Relaxed structures from a DFT study of a Si vacancy near the interface of SiO2 on the polar faces of 4H-SiC

They can include metastable forms and reference structures, such as a clean host or a free molecule. Learned potentials proposed many of the starting structures, and made any amorphous part.

A periodic cell (C182H16O126Si239), relaxed in HSE06:
563
Lattice="10.6704 11.089 0 -11.524 11.089 0 -0.8096 0.6209 25.9901" pbc="T T T"
C 4.054 4.632 0.518
C 3.618 15.723 0.513
C 3.161 7.619 0.639
C 2.704 18.708 0.589
C 0.962 5.299 0.739
C -4.962 6.862 0.698
C 6.149 6.862 0.713
C -2.832 9.024 0.713
C 8.264 9.035 0.707
C -3.568 12.13 0.744
C 7.534 12.134 0.749
C -6.596 12.722 0.662
C 4.5 12.728 0.66
C 0.532 16.386 0.729
C 1.881 2.382 0.781
C -1.087 3.053 0.812
C -1.923 6.068 0.817
C 0.179 8.286 0.819
C -5.804 9.815 0.785
C 5.3 9.817 0.794
C -8.789 10.563 0.771
C 2.314 10.556 0.774
C -0.679 11.196 0.776
C 10.419 11.204 0.781
C 1.455 13.465 0.771
C -1.514 14.133 0.798
C -4.498 14.976 0.79
C 6.599 14.979 0.788
C -2.347 17.153 0.811
C -0.26 19.378 0.81
Si 2.746 5.849 1.185
Si -7.901 13.986 1.249
Si 3.193 13.987 1.246
Si 2.311 16.941 1.173
Si -6.248 8.083 1.315
Si 4.87 8.085 1.342
Si -4.073 10.321 1.278
Si 7.029 10.327 1.286
Si -5.793 16.217 1.303
Si 5.298 16.217 1.296
Si 1.453 19.907 1.34
Si 0.603 3.579 1.406
Si -2.366 4.319 1.404
Si -3.259 7.318 1.353
Si 1.891 8.814 1.357
Si -1.122 9.494 1.387
Si -7.071 11.042 1.371
Si 4.03 11.044 1.372
Si 1.027 11.745 1.391
Si -10.071 11.752 1.398
Si -4.933 13.261 1.363
Si 6.165 13.265 1.362
Si 0.174 14.663 1.391
Si -2.792 15.404 1.397
Si -0.662 17.672 1.442
Si -3.676 18.411 1.352
Si -1.552 20.59 1.385
Si -0.234 6.583 1.451
Si -1.896 12.447 1.507
Si 9.202 12.454 1.517
C 2.749 5.84 3.137
C 2.321 16.931 3.124
C -3.228 7.315 3.237
C -6.231 8.069 3.207
C 4.876 8.07 3.226
C 1.905 8.801 3.244
C -4.067 10.308 3.195
C 7.033 10.311 3.203
C -7.066 11.034 3.249
C -4.932 13.237 3.246
C 6.167 13.238 3.247
C -7.905 13.986 3.176
C 3.193 13.985 3.17
C -5.798 16.198 3.203
C 5.298 16.198 3.198
C -3.649 18.407 3.237
C 1.475 19.892 3.231
C 0.619 3.607 3.282
C -2.363 4.355 3.275
C -0.223 6.568 3.302
C -1.099 9.516 3.267
C 4.035 11.035 3.251
C -10.058 11.756 3.276
C 1.041 11.752 3.269
C -1.923 12.471 3.34
C 9.175 12.475 3.35
C 0.192 14.694 3.267
C -2.789 15.441 3.268
C -0.65 17.658 3.294
C -1.528 20.609 3.267
Si 2.341 4.125 3.836
Si 4.447 6.339 3.831
Si -4.513 8.567 3.832
Si 6.591 8.57 3.841
Si 4.883 14.474 3.849
Si 1.915 15.213 3.822
Si 4.019 17.428 3.821
Si 1.07 18.16 3.849
Si 0.21 1.894 3.937
Si -0.653 4.842 3.905
Si -3.663 5.592 3.86
Si 1.497 7.069 3.862
Si -1.519 7.8 3.894
Si -7.495 9.304 3.864
Si 3.607 9.305 3.874
Si 0.618 10.021 3.888
Si -2.373 10.744 3.902
Si 8.725 10.749 3.91
Si -5.355 11.514 3.865
Si 5.744 11.516 3.871
Si -8.34 12.266 3.866
Si 2.758 12.265 3.863
Si -0.216 12.98 3.924
Si -3.226 13.716 3.891
Si 7.871 13.72 3.902
Si -6.215 14.474 3.851
Si -1.079 15.929 3.891
Si -4.087 16.681 3.855
Si -1.944 18.892 3.89
Si 0.19 21.113 3.885
C 2.348 4.125 5.747
C 4.458 6.341 5.734
C -4.506 8.56 5.733
C 6.595 8.563 5.74
C 4.892 14.466 5.749
C 1.924 15.212 5.732
C -4.078 16.68 5.745
C 4.032 17.429 5.726
C 1.075 18.16 5.742
C 0.204 1.896 5.81
C -0.65 4.846 5.782
C -3.651 5.592 5.751
C 1.499 7.07 5.757
C -1.509 7.802 5.776
C -7.487 9.301 5.759
C 3.613 9.302 5.767
C 0.627 10.024 5.781
C -2.369 10.746 5.78
C 8.728 10.752 5.79
C -5.351 11.501 5.756
C 5.748 11.503 5.763
C -8.337 12.26 5.768
C 2.762 12.259 5.764
C -0.221 12.981 5.796
C -3.224 13.712 5.768
C 7.874 13.718 5.782
C -6.208 14.467 5.75
C -1.075 15.933 5.767
C -1.934 18.893 5.771
C 0.197 21.115 5.78
Si 0.645 3.627 6.395
Si -2.364 4.358 6.383
Si 2.769 5.844 6.396
Si -0.209 6.575 6.381
Si -3.229 7.323 6.365
Si -6.209 8.063 6.37
Si 4.891 8.064 6.376
Si 1.916 8.794 6.4
Si -1.08 9.525 6.403
Si -4.078 10.271 6.395
Si 7.02 10.274 6.405
Si -7.057 11.022 6.392
Si 4.043 11.024 6.398
Si -10.039 11.755 6.412
Si 1.062 11.752 6.406
Si -1.94 12.475 6.381
Si 9.155 12.481 6.399
Si -4.934 13.221 6.376
Si 6.164 13.223 6.388
Si -7.907 13.98 6.395
Si 3.193 13.979 6.389
Si 0.222 14.713 6.374
Si -2.791 15.44 6.361
Si -5.79 16.198 6.362
Si 5.308 16.197 6.364
Si 2.344 16.93 6.379
Si -0.632 17.664 6.359
Si -3.654 18.412 6.357
Si 1.486 19.884 6.388
Si -1.51 20.617 6.404
C -5.36 5.109 8.246
C -3.224 7.329 8.241
C 0.234 14.712 8.249
C -2.78 15.43 8.235
C -5.786 16.2 8.247
C -0.619 17.667 8.231
C -3.647 18.412 8.233
C 0.655 3.628 8.273
C -2.355 4.354 8.261
C 2.775 5.845 8.296
C -0.197 6.579 8.257
C -6.201 8.061 8.264
C 4.902 8.062 8.27
C -9.181 8.795 8.279
C 1.925 8.794 8.291
C -1.072 9.528 8.286
C -4.073 10.274 8.286
C 7.024 10.274 8.299
C -7.055 11.018 8.288
C 4.045 11.02 8.291
C -10.039 11.757 8.302
C 1.065 11.755 8.293
C -1.936 12.468 8.25
C 9.156 12.476 8.272
C -4.934 13.21 8.258
C 6.165 13.211 8.27
C -7.901 13.975 8.293
C 3.2 13.973 8.287
C 2.346 16.929 8.277
C -1.507 20.619 8.291
Si -1.92 6.113 8.834
Si -1.463 14.179 8.83
Si -4.522 14.941 8.826
Si 6.576 14.943 8.846
Si -2.336 17.184 8.787
Si -1.046 3.101 8.866
Si 1.07 5.347 8.928
Si -4.921 6.829 8.891
Si -7.897 7.564 8.915
Si 3.212 7.57 8.942
Si 0.217 8.297 8.912
Si -2.787 9.042 8.905
Si -5.778 9.781 8.92
Si 5.316 9.782 8.932
Si -8.757 10.521 8.917
Si 2.346 10.52 8.925
Si -11.756 11.262 8.919
Si -0.65 11.258 8.907
Si -3.639 12.001 8.912
Si 7.454 12 8.938
Si -6.632 12.738 8.94
Si 4.468 12.739 8.95
Si -9.604 13.489 8.935
Si 1.499 13.485 8.922
Si -7.478 15.698 8.927
Si 3.62 15.695 8.919
Si 0.643 16.429 8.9
Si -5.347 17.92 8.886
Si -0.218 19.385 8.896
Si -3.221 20.126 8.907
C -2.32 17.171 10.625
C -1.029 3.083 10.727
C -1.913 6.118 10.681
C -1.441 14.159 10.684
C -4.524 14.932 10.677
C 6.571 14.934 10.695
C 1.084 5.344 10.838
C -4.917 6.831 10.786
C -7.893 7.569 10.821
C 0.223 8.292 10.801
C -2.784 9.043 10.798
C -5.775 9.784 10.822
C 5.316 9.787 10.821
C -8.762 10.523 10.804
C 2.345 10.526 10.809
C -11.763 11.262 10.813
C -0.65 11.265 10.796
C -3.632 12.008 10.821
C -9.601 13.496 10.84
C 1.501 13.494 10.825
C -7.46 15.703 10.835
C 3.626 15.699 10.825
C 0.647 16.423 10.81
C -5.324 17.92 10.794
C -0.224 19.376 10.787
C -3.224 20.101 10.819
C 3.241 7.58 10.854
C 7.456 11.997 10.852
C -6.632 12.739 10.867
C 4.467 12.742 10.876
Si -2.349 4.351 11.103
Si -2.762 15.408 11.052
Si -3.598 18.339 11.268
Si -5.311 5.094 11.394
Si -0.232 6.561 11.41
Si -3.197 7.297 11.39
Si -9.192 8.799 11.416
Si 1.93 8.804 11.442
Si -1.062 9.535 11.398
Si -4.062 10.276 11.438
Si -10.047 11.761 11.412
Si 1.063 11.76 11.409
Si -1.918 12.5 11.442
Si -4.906 13.25 11.444
Si 0.199 14.699 11.442
Si -5.728 16.186 11.383
Si -0.658 17.636 11.373
Si -1.507 20.618 11.398
Si -1.511 1.412 11.479
Si 0.621 3.624 11.471
Si 2.804 5.863 11.481
Si -6.183 8.061 11.463
Si 4.961 8.087 11.535
Si 7.004 10.26 11.48
Si -7.065 10.997 11.474
Si 4.035 11.003 11.499
Si 6.188 13.251 11.475
Si -7.905 13.996 11.505
Si 3.19 13.991 11.506
Si 2.355 16.932 11.452
C -2.34 4.337 12.825
C -2.734 15.361 12.774
O -3.385 18.063 12.985
C -5.271 5.098 13.271
C -0.251 6.533 13.309
C -3.177 7.271 13.283
C -9.227 8.8 13.291
C 1.921 8.811 13.313
C -1.058 9.553 13.265
C 6.902 10.247 13.345
C -4.065 10.282 13.326
C -10.058 11.757 13.267
C 1.059 11.77 13.264
C -5.634 16.217 13.269
C -0.713 17.606 13.285
C -1.556 20.592 13.276
C 0.588 3.631 13.421
C 2.867 5.909 13.383
C -6.171 8.066 13.403
C -7.071 10.986 13.391
C 4.012 11.011 13.417
C -1.921 12.524 13.42
C -4.89 13.274 13.378
C 6.193 13.292 13.4
C 0.161 14.705 13.396
C 2.361 16.957 13.357
C -1.53 1.424 13.462
C 5.114 8.205 13.503
C -7.913 14.031 13.467
C 3.163 14.024 13.466
Si -3.823 16.431 13.724
Si -3.445 5.44 13.795
Si -1.477 7.811 13.847
Si -1.294 15.851 13.815
Si -1.984 18.843 13.766
Si -2.743 2.884 13.889
Si -0.885 4.797 13.854
Si -6.534 6.311 13.922
Si 4.681 6.42 13.945
Si 1.465 7.093 13.91
Si -10.506 10.032 13.89
Si 0.644 10.046 13.888
Si 8.626 10.725 13.92
Si -2.349 10.761 13.927
Si -8.357 12.243 13.947
Si -3.142 13.931 13.851
Si 0.995 18.165 13.887
Si 0.218 1.871 14
Si -4.419 8.527 13.96
Si -7.54 9.225 14.026
Si -5.347 11.52 13.958
Si 5.723 11.533 13.998
Si 2.737 12.25 13.971
Si -0.188 12.955 13.985
Si -6.142 14.533 13.97
Si 4.928 14.522 13.967
Si 1.833 15.291 14.041
Si 2.284 4.234 14.052
C 6.389 8.966 14.128
Si 3.626 9.249 14.076
C -2.366 4.417 15.14
C -2.769 15.508 15.096
O -2.619 18.781 15.231
H 0.802 18.246 15.332
H 1.288 7.156 15.355
O -1.541 7.94 15.476
O -10.454 10.221 15.531
O 0.669 10.225 15.531
O 8.426 10.273 15.487
Si -3.873 19.884 15.531
O -6.304 6.187 15.551
O 4.897 6.222 15.57
O -4.088 8.56 15.59
O -7.772 8.963 15.644
O -2.349 10.508 15.557
O -5.462 11.545 15.571
O 5.59 11.601 15.615
O -8.564 12.115 15.57
O 2.51 12.143 15.599
O -0.012 12.756 15.645
O 5.076 14.747 15.596
O -5.965 14.765 15.594
O 0.427 1.663 15.659
O 2.004 4.523 15.663
O 3.325 8.98 15.688
O 1.553 15.595 15.651
Si -2.591 8.998 16.127
H -2.385 4.464 16.224
Si -9.987 11.643 16.202
Si 1.09 11.646 16.22
H -2.808 15.591 16.178
Si -6.304 16.046 16.531
Si 4.748 16.027 16.524
H -0.703 1.766 17.143
Si 2.418 5.171 17.1
O 2.463 6.785 17.114
Si -8.035 8.275 17.105
Si 3.092 8.288 17.147
Si -5.301 11.834 17.137
H -1.138 12.892 17.082
Si 1.958 16.258 17.085
O 1.999 17.873 17.062
O -3.961 19.504 17.111
Si 5.745 11.899 17.176
O -4.079 12.866 17.321
O 6.999 12.908 17.317
O -7.626 15.687 17.381
O 3.434 15.699 17.403
O -4.84 5.294 17.661
O -2.316 8.94 17.693
O -6.639 12.529 17.746
O 4.429 12.662 17.748
O -5.257 16.409 17.697
O -6.592 8.217 17.811
O 4.554 8.218 17.824
O -5.014 10.396 17.834
O -9.817 11.548 17.794
O 1.184 11.511 17.82
O -1.513 12.686 17.946
O -1.122 1.542 17.981
O -9.042 9.127 18.04
O 5.956 10.503 17.98
O 2.106 9.142 18.114
O 1.541 4.602 18.334
O 1.056 15.742 18.321
Si -2.934 13.263 18.39
Si 8.146 13.295 18.376
O -2.376 3.828 18.466
O -2.867 14.884 18.522
Si -5.499 9.065 18.623
O -2.768 17.584 18.615
Si -3.442 19.067 18.586
Si 5.499 9.141 18.748
O -2.094 6.501 18.776
Si -2.697 7.997 18.943
Si -9.553 10.389 18.918
O -4.312 8.033 18.975
Si 1.435 10.356 18.954
Si -6.954 13.297 19.142
Si 4.076 13.377 19.154
Si -5.233 5.09 19.26
O -8.512 13.691 19.288
O 2.509 13.741 19.258
Si -5.685 16.136 19.279
O 6.673 8.204 19.369
O -6.039 14.574 19.389
O -2.374 19.99 19.365
Si -2.397 5.076 19.5
O 4.986 14.649 19.467
Si -2.905 16.207 19.462
O 0.016 10.008 19.634
Si 1.42 14.853 19.642
Si 1.905 3.711 19.652
H -6.253 6.026 19.724
H -6.758 17.007 19.747
O -0.254 21.316 19.712
O -3.349 12.538 19.777
O 7.663 12.673 19.786
O -6.125 9.566 20.01
O 4.653 9.599 20.026
O -3.876 5.248 20.128
O -8.473 10.675 20.103
O 0.548 2.999 20.167
O 2.386 10.775 20.217
O 0.053 14.165 20.164
O -4.352 16.324 20.177
O -2.126 8.66 20.286
O -6.49 12.269 20.29
O 4.463 12.312 20.295
Si -1.545 20.784 20.494
O -1.768 16.028 20.594
O -1.347 4.77 20.68
Si -6.951 10.775 20.661
Si 3.941 10.851 20.71
Si -1.032 9.714 20.827
O 2.443 4.648 20.888
O 1.992 15.768 20.882
O 9.053 10.861 21.133
Si 8.195 12.23 21.235
Si -0.501 3.531 21.292
O -1.821 11.031 21.345
Si -2.847 12.29 21.286
Si -0.988 14.766 21.259
O -1.48 2.332 21.729
O -2.027 13.627 21.709
O 0.603 17.803 21.713
O -1.001 19.897 21.748
O 1.033 6.668 21.768
O -0.253 9 22.057
Si 1.645 5.222 22.183
O -6.54 10.686 22.223
O 6.892 12.044 22.2
O -4.16 12.056 22.226
Si 1.201 16.368 22.169
O 4.442 10.77 22.251
O 0.42 4.171 22.485
O -0.057 15.357 22.467
Si -0.342 18.734 22.636
Si 0.185 7.625 22.759
Si -5.456 11.546 23.079
Si 5.599 11.565 23.073
O -1.136 6.787 23.226
O -1.584 17.845 23.201
O 2.52 5.484 23.521
O 2.06 16.639 23.519
O -6.312 12.657 23.849
O 4.825 12.714 23.878
O 0.624 19.174 23.887
O 1.139 7.912 24.041
O -2.274 4.462 24.137
O -2.695 15.539 24.132
O -7.398 14.793 24.247
O 3.604 14.796 24.221
O -1.322 2.047 24.349
O -6.051 5.989 24.32
O -7.219 8.159 24.253
O 3.925 8.181 24.287
O -4.462 8.256 24.294
O -4.92 10.673 24.314
O 6.143 10.656 24.282
O -1.784 13.103 24.326
O -6.456 17.086 24.327
O -4.858 19.344 24.305
O 2.369 10.105 24.354
O -8.693 10.153 24.355
O -2.385 10.355 24.362
O -11.104 11.239 24.35
O -0.005 11.244 24.355
O -8.914 12.696 24.391
O 2.205 12.651 24.381
O -2.83 21.489 24.352
Si -1.516 5.879 24.497
Si -1.939 16.958 24.488
Si -7.851 16.264 24.62
Si 3.211 16.278 24.611
Si -8.721 8.577 24.706
Si -5.822 7.517 24.819
Si 5.31 7.518 24.836
Si 2.428 8.553 24.778
Si -3.792 9.667 24.85
Si 7.297 9.691 24.84
Si -7.452 13.298 24.767
Si 3.638 13.307 24.767
Si -9.604 11.338 24.92
Si 1.494 11.312 24.923
Si -1.473 11.616 24.903
Si 9.629 11.637 24.907
Si -2.294 3.124 25.08
Si -2.732 14.199 25.066
O -0.11 5.668 25.319
O -0.522 16.783 25.302
O -2.554 6.77 25.375
O -4.086 13.23 25.36
O 7.038 13.22 25.367
O -2.977 17.844 25.37
H 0.989 3.014 25.677
H -0.648 8.859 25.715
H 4.463 10.448 25.692
H -6.646 10.458 25.683
H 0.568 14.091 25.667
H -5.278 15.583 25.686
H 5.824 15.587 25.683
H -1.09 19.952 25.706
